Relaxed surfaces of ZrCu2Sn (P63/mmc)

Miller indices refer to the conventional cell with roughly a = 4.3 Å, c = 8.5 Å. A slab's termination, or an adsorbate's site, needn't be the most stable one. Unless it was free, the lattice is the bulk crystal's, which may come from another functional.

A (11-20) slab with C added as an adsorbate (1 C, 16 Cu, 8 Sn and 8 Zr atoms), relaxed in RPBE with the first 16 atoms held:
33
Lattice="7.5788 0 0 0 8.5361 0 0 0 21.5635" pbc="T T F"
Sn 0 0 5.813
Sn 0 4.268 5.813
Cu 5.036 0.803 6.259
Cu 5.036 3.465 6.259
Cu 2.543 5.071 6.259
Cu 2.543 7.733 6.259
Zr 2.621 2.134 6.462
Zr 4.958 6.402 6.462
Cu 1.082 0.822 8.238
Cu 1.082 3.446 8.238
Cu 6.497 5.09 8.238
Cu 6.497 7.715 8.238
Sn 3.789 0 8.504
Sn 3.789 4.268 8.504
Zr 6.182 2.134 8.6
Zr 1.396 6.402 8.6
Zr 2.45 2.078 10.424
Zr 5.128 6.459 10.424
Sn 0 0 10.572
Sn 0 4.268 10.552
Cu 4.893 3.468 10.792
Cu 2.686 5.068 10.792
Cu 4.915 0.851 10.855
Cu 2.664 7.685 10.855
Zr 6.47 2.358 12.687
Zr 1.109 6.178 12.687
Cu 1.234 0.64 12.809
Cu 6.345 7.896 12.809
Cu 1.563 3.131 12.852
Cu 6.015 5.405 12.852
C 0 4.268 13.006
Sn 3.789 4.268 13.21
Sn 3.789 0 13.257

A (11-20) slab with C added as an adsorbate (1 C, 16 Cu, 8 Sn and 8 Zr atoms), relaxed in RPBE with the first 16 atoms held:
33
Lattice="7.5788 0 0 0 8.5361 0 0 0 21.5635" pbc="T T F"
Sn 0 0 5.813
Sn 0 4.268 5.813
Cu 5.036 0.803 6.259
Cu 5.036 3.465 6.259
Cu 2.543 5.071 6.259
Cu 2.543 7.733 6.259
Zr 2.621 2.134 6.462
Zr 4.958 6.402 6.462
Cu 1.082 0.822 8.238
Cu 1.082 3.446 8.238
Cu 6.497 5.09 8.238
Cu 6.497 7.715 8.238
Sn 3.789 0 8.504
Sn 3.789 4.268 8.504
Zr 6.182 2.134 8.6
Zr 1.396 6.402 8.6
Zr 2.432 2.134 10.409
Zr 5.142 6.402 10.469
Sn 7.568 4.274 10.589
Sn 7.568 8.53 10.589
Cu 2.684 5.081 10.797
Cu 2.684 7.724 10.797
Cu 4.891 0.803 10.916
Cu 4.891 3.465 10.916
C 0.714 2.134 11.784
Zr 1.236 6.402 12.641
Zr 6.413 2.134 12.754
Cu 6.412 5.07 12.876
Cu 6.412 7.735 12.876
Cu 1.304 0.6 12.99
Cu 1.304 3.668 12.99
Sn 3.83 4.697 13.304
Sn 3.83 8.107 13.304

A (11-20) slab (16 Cu, 8 Sn and 8 Zr atoms), relaxed in RPBE with the first 16 atoms held:
32
Lattice="7.5788 0 0 0 8.5361 0 0 0 21.5635" pbc="T T F"
Sn 0 0 5.813
Sn 0 4.268 5.813
Cu 5.036 0.803 6.259
Cu 5.036 3.465 6.259
Cu 2.543 5.071 6.259
Cu 2.543 7.733 6.259
Zr 2.621 2.134 6.462
Zr 4.958 6.402 6.462
Cu 1.082 0.822 8.238
Cu 1.082 3.446 8.238
Cu 6.497 5.09 8.238
Cu 6.497 7.715 8.238
Sn 3.789 0 8.504
Sn 3.789 4.268 8.504
Zr 6.182 2.134 8.6
Zr 1.396 6.402 8.6
Zr 2.396 2.135 10.46
Zr 5.183 6.401 10.46
Sn 0 0 10.56
Sn 0 4.268 10.561
Cu 4.871 0.824 10.825
Cu 4.873 3.447 10.825
Cu 2.706 5.089 10.825
Cu 2.708 7.712 10.825
Zr 6.412 2.134 12.6
Zr 1.166 6.402 12.6
Cu 1.247 0.805 12.808
Cu 1.247 3.463 12.807
Cu 6.331 5.073 12.807
Cu 6.332 7.731 12.808
Sn 3.789 0 13.24
Sn 3.789 4.268 13.24
